Relaxed point defects in LaZnAsO (P4/nmm)

Each is one defect in a periodic cell, named by the atoms that it adds and removes. Nearby atoms may have rearranged, and its site needn't be the most stable one. Unless it was free, the lattice is the bulk crystal's, which may come from another functional.

One As vacancy (As15La16O16Zn16, charge -1), relaxed in r2SCAN:
63
Lattice="-8.1809 -8.1809 0 8.1809 -8.1809 0 0 -8.1809 9.1091" pbc="T T T"
O -1.009 -15.339 0.01
O 1.027 -13.294 0
O 3.081 -11.259 0.023
O 5.137 -9.216 0.024
O -5.113 -7.153 0
O -3.078 -5.105 0.021
O -1.028 -3.063 0.009
La 5.118 -11.252 1.235
La -3.066 -11.243 1.191
La 1.002 -11.241 1.188
La -3.074 -7.173 1.207
La 1.022 -7.161 1.151
La 5.122 -7.144 1.206
La 1.036 -3.072 1.188
La 1.024 -15.341 1.255
As -1.088 -13.196 2.902
As -5.059 -9.274 2.932
As -5.141 -13.349 2.974
As 3.093 -9.226 2.999
As -0.994 -9.139 2.981
As -1.041 -5.093 2.999
As -0.901 -17.272 3.168
As 2.951 -13.431 3.18
Zn -0.996 -19.408 4.546
Zn -3.015 -17.336 4.537
Zn 5.074 -13.354 4.54
Zn -3.035 -13.326 4.476
Zn -5.103 -11.275 4.484
Zn 3.037 -11.288 4.536
Zn -1.031 -11.218 4.478
Zn 1.037 -9.205 4.506
Zn -3.092 -9.145 4.484
Zn 1.023 -5.123 4.505
Zn 3.068 -7.177 4.561
Zn -1.013 -7.139 4.568
Zn 1.199 -17.292 4.678
Zn 0.836 -13.406 4.662
Zn -0.778 -15.225 4.919
Zn 2.796 -15.456 4.987
As -3.062 -11.242 6.03
As 1.054 -19.439 6.076
As 5.18 -15.355 6.102
As -3.106 -15.312 6.085
As 0.997 -11.258 6.075
As 5.112 -11.246 6.051
As 1.034 -7.16 6.075
La -1.044 -17.391 7.838
La -1.058 -13.273 7.844
La 3.102 -13.286 7.837
La -1.007 -21.488 7.878
La -5.119 -17.377 7.874
La 3.119 -17.412 7.858
La -5.111 -13.294 7.884
La -1.014 -9.194 7.884
O -1.019 -19.407 9.049
O 1.028 -17.365 9.013
O -1.011 -15.334 9.026
O 3.071 -15.343 9.039
O 1.02 -13.313 9.016
O -3.062 -17.374 9.064
O 5.107 -13.295 9.063
O 3.067 -11.264 9.061
O 1.024 -9.203 9.103

O in place of one As atom (As15La16O17Zn16, charge +1), loosely relaxed in r2SCAN:
64
Lattice="-8.1809 -8.1809 0 8.1809 -8.1809 0 0 -8.1809 9.1091" pbc="T T T"
O -3.069 -13.287 0.023
O 1.022 -13.283 0.004
O -5.107 -11.249 0.028
O -1.024 -11.245 0.021
O 3.073 -11.246 0.028
O -3.067 -9.211 0.02
O 5.11 -9.211 0.024
O -5.109 -7.157 0.003
O 7.155 -7.159 0.001
O -3.066 -5.105 0.018
O -1.025 -3.069 0.02
O 1.019 -1.033 -0.001
La 1.018 -15.341 1.212
La 1.015 -11.241 1.233
La -3.066 -7.157 1.214
La 1.02 -7.159 1.219
La 5.112 -7.156 1.223
La 1.018 -3.072 1.23
La 5.116 -11.254 1.261
La -3.063 -11.247 1.259
As -1.016 -17.385 3.032
As -5.11 -13.29 3.039
As -1.015 -13.295 3.032
As 3.062 -13.303 3.033
As -5.115 -9.193 3.034
As -1.022 -9.203 3.037
As 3.069 -9.204 3.037
As -1.02 -5.114 3.038
Zn 1.027 -17.319 4.516
Zn -0.949 -15.338 4.544
Zn 1.024 -13.359 4.521
Zn -7.154 -13.267 4.545
Zn 1.026 -9.23 4.545
Zn -1.031 -19.424 4.585
Zn -3.057 -17.388 4.562
Zn -5.085 -15.337 4.561
Zn 2.989 -15.336 4.552
Zn -3.053 -13.291 4.56
Zn 5.11 -13.296 4.558
Zn -1.03 -11.253 4.584
Zn 3.063 -11.257 4.584
Zn -5.115 -11.237 4.586
Zn -3.07 -9.203 4.564
Zn -1.054 -7.158 4.559
O 1.013 -15.338 5.321
As 1.023 -19.326 6.097
As -2.955 -15.338 6.1
As 5.006 -15.338 6.102
As 1.023 -11.351 6.101
As 5.108 -11.251 6.107
As -3.07 -11.248 6.108
As 1.021 -7.158 6.089
La -1.024 -21.473 7.916
La -5.108 -17.384 7.913
La -1.05 -17.411 7.921
La 3.101 -17.41 7.918
La -5.106 -13.293 7.911
La -1.049 -13.267 7.92
La 3.101 -13.269 7.927
La -1.027 -9.203 7.91
O 1.024 -17.368 9.077
O -1.002 -15.339 9.076
O 3.053 -15.341 9.086
O 1.022 -13.31 9.078
